Relaxed structures: Fm-3m Ir(110) on Pm-3m Cu3Au(110)

2 cells of Ir(110) on 1 of Cu3Au(110), with [001] along [001]; the film is strained by −2.8% and −2.8% in the plane and +2.1% along its normal. The learned potential PET-MAD placed the film on the substrate, for up to three pairs of terminations. DFT then relaxed up to 6 Å on each side of the interface, with the rest of the substrate held and the rest of the film rigid, and the same atoms of each slab alone.

The interface (Au5Cu15Ir18), relaxed in r2SCAN+rVV10:
38
Lattice="3.726 0 0 0 5.2693 0 0 0 38.4" pbc="T T F"
Au 0.001 2.634 7.179
Cu 3.724 0 7.255
Cu 1.863 1.32 8.441
Cu 1.863 3.95 8.439
Cu 3.716 2.634 9.79
Au 0.002 5.268 9.812
Cu 1.863 1.324 11.091
Cu 1.863 3.948 11.094
Cu 0 0 12.407
Au 0 2.635 12.407
Cu 1.863 1.317 13.724
Cu 1.863 3.952 13.724
Cu 0 2.634 15.045
Au 0 5.268 15.065
Cu 1.863 1.31 16.352
Cu 1.863 3.957 16.353
Au 0 2.631 17.631
Cu 0 5.266 17.721
Cu 1.863 1.28 18.986
Cu 1.863 3.98 18.986
Ir 0 2.629 20.348
Ir 0 5.264 20.312
Ir 1.863 1.308 21.695
Ir 1.863 3.95 21.695
Ir 0 2.63 23.069
Ir 0 5.264 23.071
Ir 1.863 1.313 24.454
Ir 1.863 3.946 24.454
Ir 0 2.629 25.844
Ir 0 5.264 25.844
Ir 1.863 1.312 27.184
Ir 1.863 3.947 27.184
Ir 0.001 2.628 28.583
Ir 0.001 5.263 28.583
Ir 1.866 1.311 29.998
Ir 1.866 3.946 29.998
Ir 0.005 2.628 31.252
Ir 0.005 5.263 31.252

The strained slab of Fm-3m Ir(110) alone (Ir18), relaxed in r2SCAN+rVV10:
18
Lattice="3.726 0 0 0 5.2693 0 0 0 24" pbc="T T F"
Ir 0.001 2.625 6.579
Ir 0.001 5.26 6.579
Ir 1.863 1.308 7.845
Ir 1.863 3.943 7.845
Ir 3.725 2.626 9.269
Ir 3.725 5.261 9.269
Ir 1.862 1.309 10.638
Ir 1.862 3.944 10.638
Ir 3.724 2.627 12.01
Ir 3.724 5.261 12.01
Ir 1.862 1.309 13.35
Ir 1.862 3.944 13.35
Ir 0 2.626 14.749
Ir 0 5.26 14.749
Ir 1.865 1.308 16.165
Ir 1.865 3.943 16.165
Ir 0.003 2.625 17.418
Ir 0.003 5.26 17.418

The interface (Au5Cu15Ir18), relaxed in r2SCAN+rVV10:
38
Lattice="3.726 0 0 0 5.2693 0 0 0 38.4" pbc="T T F"
Cu 1.862 1.419 7.216
Cu 1.863 3.848 7.217
Au 0 5.269 8.248
Cu 3.725 2.635 8.303
Cu 1.863 1.297 9.681
Cu 1.863 3.973 9.682
Cu 3.725 0 10.938
Au 0.001 2.634 10.96
Cu 1.863 1.317 12.259
Cu 1.863 3.952 12.259
Au 0 0 13.576
Cu 0 2.635 13.576
Cu 1.863 1.313 14.924
Cu 1.863 3.956 14.925
Cu 3.725 0 16.187
Au 3.725 2.634 16.215
Cu 1.862 1.343 17.552
Cu 1.862 3.922 17.553
Au 3.725 5.268 18.753
Cu 3.725 2.633 18.916
Ir 1.862 1.329 20.294
Ir 1.862 3.937 20.294
Ir 3.725 2.632 21.647
Ir 3.725 5.267 21.672
Ir 1.862 1.315 23.038
Ir 1.862 3.95 23.038
Ir 3.725 2.633 24.415
Ir 3.725 5.267 24.414
Ir 1.862 1.315 25.802
Ir 1.862 3.95 25.802
Ir 3.725 2.632 27.143
Ir 3.725 5.267 27.143
Ir 1.863 1.314 28.542
Ir 1.863 3.949 28.542
Ir 0.002 2.631 29.957
Ir 0.002 5.266 29.957
Ir 1.866 1.314 31.211
Ir 1.866 3.948 31.211
